Relaxed structures from a DFT study of an adlayer of Me-amd on Al/Ni-terminated NiAl(110)

They can include metastable forms and reference structures, such as a clean host or a free molecule. Learned potentials proposed many of the starting structures, and made any amorphous part.

A slab (Al56C16H36N8Ni56), relaxed in rev-vdW-DF2 with the first 56 atoms held:
172
Lattice="14.112 0 0 -4.704 11.6418 0 0 0 25" pbc="T T F"
Ni 0 0 6
Ni 7.056 0 6
Al 4.704 0.832 6
Al 11.76 0.832 6
Ni 2.352 1.663 6
Ni 9.408 1.663 6
Al 0 2.495 6
Al 7.056 2.495 6
Ni 4.704 3.326 6
Ni 11.76 3.326 6
Al 2.352 4.158 6
Al 9.408 4.158 6
Ni 0 4.989 6
Ni 7.056 4.989 6
Al -2.352 5.821 6
Al 4.704 5.821 6
Ni 2.352 6.652 6
Ni 9.408 6.652 6
Al 0 7.484 6
Al 7.056 7.484 6
Ni -2.352 8.316 6
Ni 4.704 8.316 6
Al 2.352 9.147 6
Al 9.408 9.147 6
Ni 0 9.979 6
Ni 7.056 9.979 6
Al -2.352 10.81 6
Al 4.704 10.81 6
Ni 3.528 0 8.037
Ni 10.584 0 8.037
Al 1.176 0.832 8.037
Al 8.232 0.832 8.037
Ni 5.88 1.663 8.037
Ni 12.936 1.663 8.037
Al 3.528 2.495 8.037
Al 10.584 2.495 8.037
Ni 1.176 3.326 8.037
Ni 8.232 3.326 8.037
Al -1.176 4.158 8.037
Al 5.88 4.158 8.037
Ni 3.528 4.989 8.037
Ni 10.584 4.989 8.037
Al 1.176 5.821 8.037
Al 8.232 5.821 8.037
Ni -1.176 6.652 8.037
Ni 5.88 6.652 8.037
Al 3.528 7.484 8.037
Al 10.584 7.484 8.037
Ni 1.176 8.316 8.037
Ni 8.232 8.316 8.037
Al -1.176 9.147 8.037
Al 5.88 9.147 8.037
Ni -3.528 9.979 8.037
Ni 3.528 9.979 8.037
Al 1.176 10.81 8.037
Al 8.232 10.81 8.037
Al 11.759 0.838 10.012
Ni 2.353 1.654 10.011
Ni 9.378 1.662 10.043
Ni 4.701 3.338 10.016
Ni 11.791 3.323 10.037
Al 9.409 4.152 10.045
Al 4.689 5.815 10.036
Al 11.758 5.814 10.045
Al 0.003 7.493 10.032
Al 7.052 7.482 10.048
Ni -2.364 8.309 10.024
Ni 4.717 8.32 10.025
Al 2.35 9.143 10.007
Al 9.415 9.146 10.049
Ni 0.022 10.004 10.048
Al -2.345 10.812 10.028
Al 4.7 0.837 10.056
Al 0.005 2.493 10.062
Al 7.055 2.504 10.053
Al 2.356 4.156 10.05
Ni 7.07 5.008 10.066
Ni 2.323 6.638 10.057
Ni 7.06 9.99 10.136
Al 4.702 10.813 10.055
Ni 9.395 11.62 10.052
Ni 7.045 0.007 10.166
Ni 0.009 4.987 10.167
Ni 9.41 6.635 10.15
Ni 10.606 0.047 11.9
Ni 12.907 1.611 11.931
Ni 5.861 1.692 11.931
Ni 1.22 3.316 11.936
Ni 10.608 4.957 11.932
Ni 5.852 6.643 11.924
Ni -1.182 6.67 11.894
Ni 8.236 8.316 11.896
Ni 1.196 8.351 11.916
Ni 3.495 9.938 11.89
Ni -3.502 9.985 11.929
Ni -1.192 11.639 11.948
Ni 8.232 3.347 11.962
Ni 3.517 4.986 11.97
Al 1.173 0.84 12.138
Al 10.578 2.51 12.117
Al 3.529 7.47 12.107
Al -1.167 9.15 12.103
Al 3.53 2.49 12.188
Al 5.87 4.151 12.152
Al 8.233 0.823 12.381
Al -1.158 4.149 12.396
Al 1.166 5.84 12.401
Al 8.238 5.83 12.404
Al 10.593 7.483 12.381
Al 5.865 9.16 12.354
Al 1.177 10.821 12.431
Al 8.231 10.791 12.419
N 8.079 0.619 14.341
N -0.711 4.076 14.332
N 0.813 5.838 14.347
N 8.316 6.278 14.337
N 10.491 7.109 14.327
N 5.958 9.469 14.312
H 12.342 2.273 14.371
H 6.259 5.914 14.392
H -1.552 7.405 14.371
H 1.78 7.686 14.416
H 3.882 9.229 14.363
N 8.115 10.355 14.354
N 1.336 11.121 14.384
H 10.109 1.078 14.501
H -4.014 11.012 14.477
H -0.353 9.909 14.595
C 7.004 0.171 15.003
C 0.1 4.911 14.995
C 9.414 6.674 14.992
C 7.045 9.859 14.989
C 9.197 1.154 15.117
C 12.788 2.984 15.086
C 7.098 6.004 15.1
C 1.488 6.884 15.115
C -2.389 7.319 15.084
C 4.736 9.168 15.059
C 9.311 10.635 15.147
C 0.213 10.642 15.188
H 9.062 2.221 15.377
H 4.744 8.147 15.486
H -0.493 11.45 15.454
H 2.406 6.52 15.612
H 9.716 9.726 15.625
H -0.588 2.417 15.681
H 7.159 5.058 15.669
H -2.417 8.25 15.683
H 11.984 3.34 15.757
H -2.159 6.474 15.753
H 6.845 6.826 15.789
H 0.825 7.343 15.869
H 4.547 9.894 15.865
H 9.13 11.398 15.925
H 9.38 0.58 16.04
H 0.548 10.135 16.109
C 6.859 0.476 16.478
C 0.229 4.751 16.492
C 9.482 6.582 16.5
C 7.079 9.753 16.498
H 5.808 0.668 16.726
H 0.766 3.812 16.708
H 7.44 1.359 16.76
H 10.056 5.682 16.783
H 8.041 9.347 16.834
H 10.004 7.445 16.935
H 6.283 9.112 16.887
H -0.755 4.675 16.977
H 0.787 5.566 16.956
H 8.495 6.5 16.96
H 6.975 10.75 16.96
H 2.491 11.274 17.104

A slab (Al56C16H36N8Ni56), relaxed in rev-vdW-DF2 with the first 56 atoms held:
172
Lattice="14.112 0 0 -4.704 11.6418 0 0 0 25" pbc="T T F"
Ni 0 0 6
Ni 7.056 0 6
Al 4.704 0.832 6
Al 11.76 0.832 6
Ni 2.352 1.663 6
Ni 9.408 1.663 6
Al 0 2.495 6
Al 7.056 2.495 6
Ni 4.704 3.326 6
Ni 11.76 3.326 6
Al 2.352 4.158 6
Al 9.408 4.158 6
Ni 0 4.989 6
Ni 7.056 4.989 6
Al -2.352 5.821 6
Al 4.704 5.821 6
Ni 2.352 6.652 6
Ni 9.408 6.652 6
Al 0 7.484 6
Al 7.056 7.484 6
Ni -2.352 8.316 6
Ni 4.704 8.316 6
Al 2.352 9.147 6
Al 9.408 9.147 6
Ni 0 9.979 6
Ni 7.056 9.979 6
Al -2.352 10.81 6
Al 4.704 10.81 6
Ni 3.528 0 8.037
Ni 10.584 0 8.037
Al 1.176 0.832 8.037
Al 8.232 0.832 8.037
Ni 5.88 1.663 8.037
Ni 12.936 1.663 8.037
Al 3.528 2.495 8.037
Al 10.584 2.495 8.037
Ni 1.176 3.326 8.037
Ni 8.232 3.326 8.037
Al -1.176 4.158 8.037
Al 5.88 4.158 8.037
Ni 3.528 4.989 8.037
Ni 10.584 4.989 8.037
Al 1.176 5.821 8.037
Al 8.232 5.821 8.037
Ni -1.176 6.652 8.037
Ni 5.88 6.652 8.037
Al 3.528 7.484 8.037
Al 10.584 7.484 8.037
Ni 1.176 8.316 8.037
Ni 8.232 8.316 8.037
Al -1.176 9.147 8.037
Al 5.88 9.147 8.037
Ni -3.528 9.979 8.037
Ni 3.528 9.979 8.037
Al 1.176 10.81 8.037
Al 8.232 10.81 8.037
Al 11.765 0.841 10.027
Ni 2.352 1.653 10.013
Ni 9.378 1.659 10.04
Ni 4.704 3.337 10.014
Ni 11.79 3.33 10.039
Al 9.403 4.148 10.031
Al 4.693 5.817 10.032
Al 0.005 7.494 10.02
Al 7.051 7.484 10.049
Ni -2.364 8.312 10.025
Ni 4.717 8.319 10.025
Al 2.347 9.138 10.017
Al 9.414 9.147 10.048
Al -2.342 10.813 10.032
Al 4.7 0.837 10.053
Al 0.002 2.489 10.055
Al 7.055 2.501 10.055
Al 2.356 4.154 10.053
Ni 7.069 5.008 10.062
Al 11.759 5.818 10.052
Ni 2.325 6.631 10.055
Ni 9.405 6.637 10.142
Ni 0.025 10.002 10.054
Ni 7.06 9.993 10.14
Al 4.704 10.812 10.053
Ni 9.395 11.623 10.06
Ni 7.046 0.002 10.166
Ni 0.009 4.987 10.165
Ni 10.598 0.041 11.907
Ni 5.857 1.686 11.931
Ni 1.201 3.305 11.93
Ni 10.575 4.95 11.911
Ni 5.853 6.643 11.927
Ni -1.158 6.69 11.889
Ni 1.178 8.32 11.922
Ni 8.234 8.316 11.896
Ni 3.506 9.939 11.89
Ni -3.504 9.986 11.928
Ni 3.522 0.001 11.955
Ni 12.928 1.638 11.952
Ni 8.239 3.35 11.957
Ni 3.531 4.988 11.957
Al 1.18 0.841 12.148
Al 10.584 2.496 12.106
Al 3.523 7.472 12.105
Al -1.171 9.158 12.105
Al 3.528 2.494 12.184
Al 5.875 4.149 12.151
Al 8.229 0.824 12.389
Al -1.172 4.163 12.392
Al 1.166 5.825 12.415
Al 8.233 5.832 12.414
Al 10.595 7.477 12.366
Al 5.869 9.156 12.362
Al 1.184 10.809 12.421
Al 8.23 10.801 12.417
N 8.335 6.272 14.349
N 10.506 7.114 14.314
N 5.962 9.492 14.314
N 8.04 0.661 14.351
N -0.949 4.288 14.355
N 0.95 5.649 14.371
H 6.304 5.778 14.427
H -1.528 7.353 14.364
H 3.883 9.268 14.365
N 8.124 10.362 14.351
N 1.383 11.02 14.378
H 10.014 1.314 14.533
H -3.992 10.982 14.46
H 11.231 3.527 14.558
H 2.307 7.22 14.576
H -0.093 9.56 14.587
C 6.999 0.129 15.005
C 0.075 4.859 15.002
C 9.425 6.706 14.991
C 7.048 9.889 14.991
C 9.093 1.3 15.138
C 12.161 3.576 15.146
C 7.13 5.983 15.127
C -2.377 7.365 15.068
C 4.735 9.221 15.064
C 9.318 10.659 15.141
C 1.929 6.378 15.177
C 0.354 10.367 15.186
H 8.851 2.348 15.402
H 12.462 2.537 15.38
H 2.799 5.755 15.457
H 4.736 8.213 15.522
H -0.463 11.055 15.472
H -2.386 8.354 15.565
H 6.813 6.842 15.742
H 9.699 9.769 15.673
H 7.25 5.097 15.777
H -2.183 6.588 15.824
H 4.55 9.972 15.849
H 9.147 11.468 15.874
H 9.322 0.742 16.061
H 11.921 4.1 16.086
H 1.481 6.807 16.088
H 0.772 9.903 16.095
C 6.837 0.402 16.485
C 0.263 4.583 16.479
C 9.467 6.704 16.503
C 7.057 9.826 16.502
H -0.107 3.585 16.739
H 5.776 0.434 16.758
H 7.288 1.362 16.758
H 1.323 4.634 16.751
H 9.93 5.768 16.863
H 8.466 6.762 16.942
H 10.067 7.536 16.892
H 6.306 9.131 16.89
H 8.04 9.514 16.876
H 6.853 10.823 16.929
H -0.278 5.314 17.105
H 2.61 11.26 17.1

A slab (Al56C16H36N8Ni56), relaxed in rev-vdW-DF2 with the first 56 atoms held:
172
Lattice="14.112 0 0 -4.704 11.6418 0 0 0 25" pbc="T T F"
Ni 0 0 6
Ni 7.056 0 6
Al 4.704 0.832 6
Al 11.76 0.832 6
Ni 2.352 1.663 6
Ni 9.408 1.663 6
Al 0 2.495 6
Al 7.056 2.495 6
Ni 4.704 3.326 6
Ni 11.76 3.326 6
Al 2.352 4.158 6
Al 9.408 4.158 6
Ni 0 4.989 6
Ni 7.056 4.989 6
Al -2.352 5.821 6
Al 4.704 5.821 6
Ni 2.352 6.652 6
Ni 9.408 6.652 6
Al 0 7.484 6
Al 7.056 7.484 6
Ni -2.352 8.316 6
Ni 4.704 8.316 6
Al 2.352 9.147 6
Al 9.408 9.147 6
Ni 0 9.979 6
Ni 7.056 9.979 6
Al -2.352 10.81 6
Al 4.704 10.81 6
Ni 3.528 0 8.037
Ni 10.584 0 8.037
Al 1.176 0.832 8.037
Al 8.232 0.832 8.037
Ni 5.88 1.663 8.037
Ni 12.936 1.663 8.037
Al 3.528 2.495 8.037
Al 10.584 2.495 8.037
Ni 1.176 3.326 8.037
Ni 8.232 3.326 8.037
Al -1.176 4.158 8.037
Al 5.88 4.158 8.037
Ni 3.528 4.989 8.037
Ni 10.584 4.989 8.037
Al 1.176 5.821 8.037
Al 8.232 5.821 8.037
Ni -1.176 6.652 8.037
Ni 5.88 6.652 8.037
Al 3.528 7.484 8.037
Al 10.584 7.484 8.037
Ni 1.176 8.316 8.037
Ni 8.232 8.316 8.037
Al -1.176 9.147 8.037
Al 5.88 9.147 8.037
Ni -3.528 9.979 8.037
Ni 3.528 9.979 8.037
Al 1.176 10.81 8.037
Al 8.232 10.81 8.037
Al 11.761 0.837 10.011
Ni 2.353 1.653 10.011
Ni 9.379 1.661 10.043
Ni 4.701 3.337 10.016
Ni 11.791 3.323 10.037
Al 2.357 4.156 10.05
Al 9.409 4.151 10.046
Al 4.689 5.815 10.036
Al 11.759 5.814 10.043
Al 0.003 7.493 10.035
Al 7.053 7.481 10.048
Ni -2.364 8.308 10.024
Ni 4.718 8.319 10.026
Al 2.35 9.143 10.007
Al 9.416 9.146 10.048
Ni 0.022 10.004 10.047
Al -2.345 10.81 10.028
Al 4.701 0.837 10.057
Al 0.006 2.492 10.062
Al 7.055 2.503 10.053
Ni 7.07 5.006 10.066
Ni 2.323 6.638 10.058
Ni 9.412 6.635 10.15
Ni 7.061 9.989 10.135
Al 4.702 10.812 10.056
Ni 9.395 11.619 10.051
Ni 7.045 0.006 10.167
Ni 0.009 4.987 10.167
Ni 10.611 0.046 11.897
Ni 12.907 1.609 11.93
Ni 5.864 1.692 11.933
Ni 1.221 3.316 11.937
Ni 10.612 4.958 11.931
Ni 5.854 6.642 11.923
Ni -1.185 6.667 11.895
Ni 8.239 8.315 11.895
Ni 1.198 8.355 11.918
Ni 3.494 9.935 11.891
Ni -3.503 9.983 11.929
Ni -1.194 11.638 11.946
Ni 8.231 3.343 11.963
Ni 3.517 4.985 11.971
Al 1.173 0.839 12.137
Al 10.578 2.51 12.117
Al 3.529 7.468 12.107
Al -1.167 9.148 12.102
Al 3.531 2.489 12.187
Al 5.87 4.151 12.153
Al 8.235 0.822 12.38
Al -1.158 4.146 12.396
Al 1.166 5.841 12.398
Al 8.239 5.829 12.402
Al 10.592 7.483 12.387
Al 5.866 9.16 12.352
Al 1.176 10.824 12.435
Al 8.231 10.789 12.423
N 8.106 0.582 14.337
N -0.704 4.071 14.331
N 0.802 5.847 14.342
N 8.326 6.251 14.339
N 10.493 7.103 14.333
N 5.965 9.44 14.312
H 12.351 2.266 14.371
H 6.265 5.912 14.4
H -1.56 7.469 14.379
H 1.725 7.718 14.408
H 3.892 9.186 14.377
N 8.112 10.352 14.359
N 1.331 11.145 14.386
H 10.152 0.975 14.47
H -4.037 11.067 14.494
H -0.447 10.061 14.578
C 7.027 0.153 15.005
C 0.102 4.912 14.992
C 9.426 6.639 14.995
C 7.053 9.828 14.99
C 9.255 1.063 15.105
C 12.81 2.97 15.085
C 7.114 5.955 15.102
C 1.456 6.909 15.108
C -2.389 7.326 15.091
C 4.753 9.108 15.062
C 9.305 10.64 15.153
C 0.184 10.722 15.188
H 9.156 2.127 15.393
H 4.771 8.075 15.457
H -0.453 11.573 15.494
H 7.166 4.979 15.62
H 2.386 6.567 15.599
H 9.743 9.726 15.594
H -0.555 2.399 15.661
H -2.126 6.462 15.724
H -2.447 8.229 15.729
H 12.018 3.32 15.774
H 6.88 6.742 15.837
H 0.786 7.35 15.866
H 4.569 9.807 15.893
H 9.436 0.461 16.01
H 9.105 11.366 15.962
H 0.49 10.159 16.087
C 6.907 0.427 16.489
C 0.241 4.749 16.488
C 9.514 6.502 16.498
C 7.103 9.68 16.495
H 5.875 0.699 16.741
H 0.765 3.801 16.698
H 10.165 5.645 16.743
H 7.56 1.248 16.8
H 8.075 9.276 16.808
H 0.816 5.555 16.948
H 6.32 9.016 16.872
H -0.74 4.687 16.982
H 8.543 6.321 16.963
H 9.969 7.389 16.96
H 6.991 10.66 16.988
H 2.462 11.179 17.087

A slab (Al56C16H36N8Ni56), relaxed in rev-vdW-DF2 with the first 56 atoms held:
172
Lattice="14.112 0 0 -4.704 11.6418 0 0 0 25" pbc="T T F"
Ni 0 0 6
Ni 7.056 0 6
Al 4.704 0.832 6
Al 11.76 0.832 6
Ni 2.352 1.663 6
Ni 9.408 1.663 6
Al 0 2.495 6
Al 7.056 2.495 6
Ni 4.704 3.326 6
Ni 11.76 3.326 6
Al 2.352 4.158 6
Al 9.408 4.158 6
Ni 0 4.989 6
Ni 7.056 4.989 6
Al -2.352 5.821 6
Al 4.704 5.821 6
Ni 2.352 6.652 6
Ni 9.408 6.652 6
Al 0 7.484 6
Al 7.056 7.484 6
Ni -2.352 8.316 6
Ni 4.704 8.316 6
Al 2.352 9.147 6
Al 9.408 9.147 6
Ni 0 9.979 6
Ni 7.056 9.979 6
Al -2.352 10.81 6
Al 4.704 10.81 6
Ni 3.528 0 8.037
Ni 10.584 0 8.037
Al 1.176 0.832 8.037
Al 8.232 0.832 8.037
Ni 5.88 1.663 8.037
Ni 12.936 1.663 8.037
Al 3.528 2.495 8.037
Al 10.584 2.495 8.037
Ni 1.176 3.326 8.037
Ni 8.232 3.326 8.037
Al -1.176 4.158 8.037
Al 5.88 4.158 8.037
Ni 3.528 4.989 8.037
Ni 10.584 4.989 8.037
Al 1.176 5.821 8.037
Al 8.232 5.821 8.037
Ni -1.176 6.652 8.037
Ni 5.88 6.652 8.037
Al 3.528 7.484 8.037
Al 10.584 7.484 8.037
Ni 1.176 8.316 8.037
Ni 8.232 8.316 8.037
Al -1.176 9.147 8.037
Al 5.88 9.147 8.037
Ni -3.528 9.979 8.037
Ni 3.528 9.979 8.037
Al 1.176 10.81 8.037
Al 8.232 10.81 8.037
Al 11.76 0.838 10.011
Ni 2.353 1.654 10.011
Ni 9.379 1.662 10.043
Ni 4.7 3.338 10.017
Ni 11.791 3.323 10.037
Al 2.356 4.157 10.05
Al 9.409 4.152 10.046
Al 4.689 5.815 10.036
Al 11.758 5.814 10.043
Al 0.003 7.493 10.034
Al 7.053 7.482 10.048
Ni -2.364 8.309 10.024
Ni 4.718 8.319 10.026
Al 2.35 9.143 10.007
Al 9.415 9.146 10.048
Ni 0.022 10.005 10.047
Al -2.345 10.811 10.027
Al 4.701 0.838 10.057
Al 0.006 2.493 10.063
Al 7.055 2.504 10.053
Ni 7.07 5.007 10.066
Ni 2.323 6.639 10.058
Ni 9.411 6.635 10.15
Ni 7.06 9.99 10.135
Al 4.701 10.812 10.055
Ni 9.395 11.62 10.051
Ni 7.045 0.006 10.167
Ni 0.009 4.988 10.168
Ni 10.609 0.047 11.897
Ni 12.907 1.61 11.93
Ni 5.863 1.693 11.933
Ni 1.221 3.318 11.938
Ni 10.61 4.958 11.931
Ni 5.854 6.642 11.924
Ni -1.185 6.669 11.894
Ni 8.238 8.315 11.895
Ni 1.198 8.355 11.917
Ni 3.494 9.936 11.891
Ni -3.503 9.985 11.929
Ni -1.194 11.639 11.947
Ni 8.231 3.345 11.963
Ni 3.516 4.985 11.971
Al 1.173 0.841 12.137
Al 10.578 2.511 12.117
Al 3.529 7.468 12.106
Al -1.167 9.149 12.102
Al 3.53 2.489 12.188
Al 5.869 4.151 12.153
Al 8.235 0.823 12.379
Al -1.158 4.146 12.393
Al 1.165 5.841 12.402
Al 8.239 5.83 12.404
Al 10.592 7.484 12.386
Al 5.866 9.16 12.353
Al 1.177 10.824 12.435
Al 8.23 10.79 12.421
N 8.101 0.592 14.338
N -0.712 4.077 14.329
N 0.793 5.855 14.345
N 8.323 6.263 14.339
N 10.491 7.114 14.333
N 5.961 9.45 14.312
H 12.415 2.232 14.362
H 6.259 5.939 14.396
H -1.565 7.488 14.385
H 1.783 7.691 14.405
H 3.888 9.192 14.369
N 8.11 10.356 14.357
N 1.333 11.143 14.386
H 10.144 1.004 14.474
H -4.029 11.043 14.487
H -0.433 10.039 14.582
C 7.024 0.159 15.005
C 0.077 4.931 14.995
C 9.421 6.655 14.995
C 7.047 9.843 14.99
C 9.244 1.086 15.106
C 12.803 2.974 15.08
C 7.106 5.979 15.1
C 1.455 6.91 15.111
C -2.396 7.348 15.095
C 4.745 9.126 15.06
C 9.303 10.645 15.152
C 0.189 10.712 15.189
H 9.135 2.15 15.391
H 4.763 8.099 15.471
H -0.458 11.556 15.488
H 7.15 5.007 15.624
H 9.723 9.736 15.618
H -0.576 2.453 15.716
H 11.955 3.309 15.709
H -2.132 6.492 15.737
H 2.347 6.546 15.652
H -2.46 8.256 15.723
H 6.876 6.774 15.829
H 0.771 7.399 15.828
H 4.553 9.837 15.879
H 9.11 11.394 15.941
H 9.43 0.488 16.014
H 0.5 10.158 16.091
C 6.9 0.438 16.487
C 0.181 4.797 16.496
C 9.505 6.531 16.5
C 7.091 9.716 16.497
H 5.864 0.7 16.738
H 0.816 3.928 16.738
H 7.544 1.267 16.796
H 10.175 5.691 16.754
H 8.052 9.291 16.817
H 6.291 9.079 16.885
H -0.801 4.618 16.956
H 0.631 5.676 16.964
H 8.536 6.331 16.962
H 9.937 7.432 16.957
H 7.007 10.707 16.975
H 2.463 11.194 17.089

A slab (Al56C20H45N10Ni56), relaxed in rev-vdW-DF2 with the first 56 atoms held:
187
Lattice="14.112 0 0 -4.704 11.6418 0 0 0 25" pbc="T T F"
Ni 0 0 6
Ni 7.056 0 6
Al 4.704 0.832 6
Al 11.76 0.832 6
Ni 2.352 1.663 6
Ni 9.408 1.663 6
Al 0 2.495 6
Al 7.056 2.495 6
Ni 4.704 3.326 6
Ni 11.76 3.326 6
Al 2.352 4.158 6
Al 9.408 4.158 6
Ni 0 4.989 6
Ni 7.056 4.989 6
Al -2.352 5.821 6
Al 4.704 5.821 6
Ni 2.352 6.652 6
Ni 9.408 6.652 6
Al 0 7.484 6
Al 7.056 7.484 6
Ni -2.352 8.316 6
Ni 4.704 8.316 6
Al 2.352 9.147 6
Al 9.408 9.147 6
Ni 0 9.979 6
Ni 7.056 9.979 6
Al -2.352 10.81 6
Al 4.704 10.81 6
Ni 3.528 0 8.037
Ni 10.584 0 8.037
Al 1.176 0.832 8.037
Al 8.232 0.832 8.037
Ni 5.88 1.663 8.037
Ni 12.936 1.663 8.037
Al 3.528 2.495 8.037
Al 10.584 2.495 8.037
Ni 1.176 3.326 8.037
Ni 8.232 3.326 8.037
Al -1.176 4.158 8.037
Al 5.88 4.158 8.037
Ni 3.528 4.989 8.037
Ni 10.584 4.989 8.037
Al 1.176 5.821 8.037
Al 8.232 5.821 8.037
Ni -1.176 6.652 8.037
Ni 5.88 6.652 8.037
Al 3.528 7.484 8.037
Al 10.584 7.484 8.037
Ni 1.176 8.316 8.037
Ni 8.232 8.316 8.037
Al -1.176 9.147 8.037
Al 5.88 9.147 8.037
Ni -3.528 9.979 8.037
Ni 3.528 9.979 8.037
Al 1.176 10.81 8.037
Al 8.232 10.81 8.037
Al 4.713 0.841 10.021
Al 11.765 0.815 10.009
Ni 9.399 1.626 10.034
Ni 2.377 1.687 10.012
Al -0.002 2.487 10.037
Al 7.058 2.484 10.039
Al 9.403 4.137 9.997
Al 2.359 4.172 10.034
Ni 7.044 4.949 10.018
Al 4.705 5.821 10.025
Ni 2.368 6.69 10.008
Al 7.046 7.452 10.013
Al 2.363 9.155 10.01
Ni 7.047 9.936 10.035
Ni 0.023 10.004 10.007
Al 4.712 10.796 10.046
Ni -4.69 11.612 10.034
Ni 4.7 3.34 10.145
Ni 11.777 3.325 10.076
Ni -0.027 4.991 10.108
Al -2.327 5.825 10.141
Ni 9.432 6.65 10.078
Al -0.014 7.476 10.088
Ni 4.713 8.298 10.144
Al 9.446 9.146 10.118
Al -2.37 10.786 10.086
Ni 2.356 11.636 10.126
Ni -2.366 8.283 10.19
Ni 3.57 0.088 11.909
Ni 12.925 1.595 11.924
Ni 5.878 1.665 11.901
Ni 8.247 3.289 11.916
Ni 1.178 3.36 11.906
Ni 10.479 4.899 11.921
Ni 3.562 5.042 11.917
Ni 5.865 6.6 11.923
Ni 8.123 8.259 11.899
Ni 1.268 8.396 11.921
Ni 3.516 9.957 11.902
Ni 5.907 11.612 11.918
Al 1.195 0.888 12.048
Al 10.568 2.441 12.105
Al 8.174 5.779 12.1
Al 1.26 5.861 12.078
Al -1.084 9.231 12.053
Al 8.222 10.78 12.087
Ni -1.099 6.648 12.181
Ni -3.48 9.967 12.218
Al -1.203 4.108 12.32
Al 10.543 7.43 12.317
Al 8.245 0.804 12.394
Al 3.524 2.543 12.424
Al 5.894 4.133 12.42
Al 5.85 9.13 12.438
Al 3.545 7.496 12.497
Al 1.19 10.847 12.456
N -0.831 6.492 14.156
N 10.301 7.563 14.244
N -3.572 9.866 14.208
N -1.14 4.205 14.262
H 1.818 0.186 14.394
N 8.17 0.46 14.351
H 10.254 0.604 14.392
H 12.523 2.174 14.357
H 1.529 2.762 14.351
N 3.601 2.999 14.367
N 5.81 3.717 14.361
H 7.882 3.966 14.427
H 10.314 5.477 14.35
N 5.76 8.892 14.404
H 7.741 9.554 14.421
H -0.739 10.819 14.442
N 1.286 11.3 14.391
N 3.797 7.629 14.463
H 0.399 8.177 14.518
H 2.159 6.343 14.609
H -1.345 8.486 14.561
C -0.57 7.752 14.839
C -0.865 5.37 14.872
C 10.321 8.742 14.886
C 7.081 0.088 15.032
C 4.697 3.392 15.027
C 10.107 6.338 15.01
C -3.464 11.099 14.98
C 9.408 0.673 15.097
C 2.333 2.925 15.09
C 12.768 2.996 15.05
C 7.032 3.928 15.128
C 4.8 8.255 15.087
C 6.944 9.319 15.145
C 0.051 11.118 15.148
H -4.454 11.554 15.186
C 2.838 6.894 15.279
H 9.067 6.229 15.37
H 4.413 0.414 15.622
H 9.447 1.676 15.566
H -0.443 2.68 15.609
H 2.096 3.866 15.616
H 7.014 4.882 15.691
H 2.303 2.091 15.815
H 7.23 3.107 15.838
H 11.929 3.1 15.763
H 7.331 8.519 15.798
H 6.773 10.226 15.755
H 3.327 6.148 15.931
H 10.789 6.269 15.875
H 2.217 7.558 15.907
H -0.58 7.675 15.938
H 0.136 10.334 15.923
H -2.931 10.964 15.938
H 4.861 11.55 15.874
C -0.563 5.381 16.359
C 10.111 8.78 16.386
C 7.099 0.126 16.545
C 4.708 3.479 16.537
H 0.371 5.923 16.563
C 4.87 8.216 16.598
H 9.553 7.904 16.734
H 9.559 9.678 16.689
H -0.455 4.367 16.752
H 7.772 0.904 16.926
H 5.067 4.467 16.865
H -1.362 5.876 16.935
H 5.392 7.304 16.939
H -3.032 8.79 16.915
H 2.749 10.8 16.943
H 6.099 0.299 16.957
H 5.408 2.738 16.954
H 3.724 3.3 16.978
H 3.869 8.203 17.044
H 5.416 9.077 17.001
